Relaxed surfaces of Sn4InSb (R-3m)

Miller indices refer to the conventional cell with roughly a = 4.6 Å, c = 70.4 Å. A slab's termination, or an adsorbate's site, needn't be the most stable one. Unless it was free, the lattice is the bulk crystal's, which may come from another functional.

A (0001) slab (2 In, 2 Sb and 8 Sn atoms), relaxed in RPBE:
12
Lattice="4.5395 0 0 -2.2698 3.9314 0 0 0 35.3959" pbc="T T F"
Sb 0 0 6.754
Sn 0 2.621 8.067
Sn 0 2.621 10.972
In 2.27 1.31 12.203
Sn 2.27 1.31 15.098
Sn 0 0 16.253
Sn 0 0 19.142
Sn 0 2.621 20.298
In 0 2.621 23.193
Sn 2.27 1.31 24.424
Sn 2.27 1.31 27.329
Sb 0 0 28.642

A (0001) slab with CO added as an adsorbate (1 C, 6 In, 1 O, 6 Sb and 24 Sn atoms), relaxed in RPBE with the first 30 atoms held:
38
Lattice="0 7.8627 0 -6.8093 3.9314 0 0 0 35.3959" pbc="T T F"
Sb 0 0 5.504
Sb -2.27 3.931 5.504
Sb -4.54 7.863 5.504
Sn -4.54 2.621 6.817
Sn 0 2.621 6.817
Sn -2.27 6.552 6.817
Sn -4.54 2.621 9.722
Sn 0 2.621 9.722
Sn -2.27 6.552 9.722
In -2.27 1.31 10.953
In -4.54 5.242 10.953
In 0 5.242 10.953
Sn -2.27 1.31 13.848
Sn -4.54 5.242 13.848
Sn 0 5.242 13.848
Sn 0 0 15.003
Sn -2.27 3.931 15.003
Sn -4.54 7.863 15.003
Sn 0 0 17.892
Sn -2.27 3.931 17.892
Sn -4.54 7.863 17.892
Sn -4.54 2.621 19.048
Sn 0 2.621 19.048
Sn -2.27 6.552 19.048
In -4.54 2.621 21.943
In 0 2.621 21.943
In -2.27 6.552 21.943
Sn -2.27 1.31 23.174
Sn -4.54 5.242 23.174
Sn 0 5.242 23.174
Sn -2.275 1.316 26.078
Sn -4.535 5.248 26.077
Sn 0.001 5.239 26.079
Sb 0 0.003 27.377
Sb -2.27 3.934 27.392
Sb -4.539 7.864 27.393
C -6.725 11.648 32.377
O -6.223 4.717 32.798

A (0001) slab with CO2H added as an adsorbate (1 C, 1 H, 6 In, 2 O, 6 Sb and 24 Sn atoms), relaxed in RPBE with the first 30 atoms held:
40
Lattice="0 7.8627 0 -6.8093 3.9314 0 0 0 35.3959" pbc="T T F"
Sb 0 0 5.504
Sb -2.27 3.931 5.504
Sb -4.54 7.863 5.504
Sn -4.54 2.621 6.817
Sn 0 2.621 6.817
Sn -2.27 6.552 6.817
Sn -4.54 2.621 9.722
Sn 0 2.621 9.722
Sn -2.27 6.552 9.722
In -2.27 1.31 10.953
In -4.54 5.242 10.953
In 0 5.242 10.953
Sn -2.27 1.31 13.848
Sn -4.54 5.242 13.848
Sn 0 5.242 13.848
Sn 0 0 15.003
Sn -2.27 3.931 15.003
Sn -4.54 7.863 15.003
Sn 0 0 17.892
Sn -2.27 3.931 17.892
Sn -4.54 7.863 17.892
Sn -4.54 2.621 19.048
Sn 0 2.621 19.048
Sn -2.27 6.552 19.048
In -4.54 2.621 21.943
In 0 2.621 21.943
In -2.27 6.552 21.943
Sn -2.27 1.31 23.174
Sn -4.54 5.242 23.174
Sn 0 5.242 23.174
Sn -2.468 1.428 26.068
Sn 0 5.02 26.074
Sn -4.341 5.359 26.068
Sb 0 7.857 26.934
Sb -2.274 3.933 27.57
Sb -4.535 7.864 27.57
C 0 7.751 29.201
O 0 1.147 29.734
O 0 6.733 29.856
H 0 1.044 30.713

A (0001) slab (6 In, 6 Sb and 24 Sn atoms), relaxed in RPBE with the first 30 atoms held:
36
Lattice="0 7.8627 0 -6.8093 3.9314 0 0 0 35.3959" pbc="T T F"
Sb 0 0 5.504
Sb -2.27 3.931 5.504
Sb -4.54 7.863 5.504
Sn -4.54 2.621 6.817
Sn 0 2.621 6.817
Sn -2.27 6.552 6.817
Sn -4.54 2.621 9.722
Sn 0 2.621 9.722
Sn -2.27 6.552 9.722
In -2.27 1.31 10.953
In -4.54 5.242 10.953
In 0 5.242 10.953
Sn -2.27 1.31 13.848
Sn -4.54 5.242 13.848
Sn 0 5.242 13.848
Sn 0 0 15.003
Sn -2.27 3.931 15.003
Sn -4.54 7.863 15.003
Sn 0 0 17.892
Sn -2.27 3.931 17.892
Sn -4.54 7.863 17.892
Sn -4.54 2.621 19.048
Sn 0 2.621 19.048
Sn -2.27 6.552 19.048
In -4.54 2.621 21.943
In 0 2.621 21.943
In -2.27 6.552 21.943
Sn -2.27 1.31 23.174
Sn -4.54 5.242 23.174
Sn 0 5.242 23.174
Sn -2.262 1.305 26.084
Sn -4.548 5.237 26.084
Sn 0 5.248 26.085
Sb 0 0 27.407
Sb -2.269 3.93 27.39
Sb -4.54 7.861 27.39
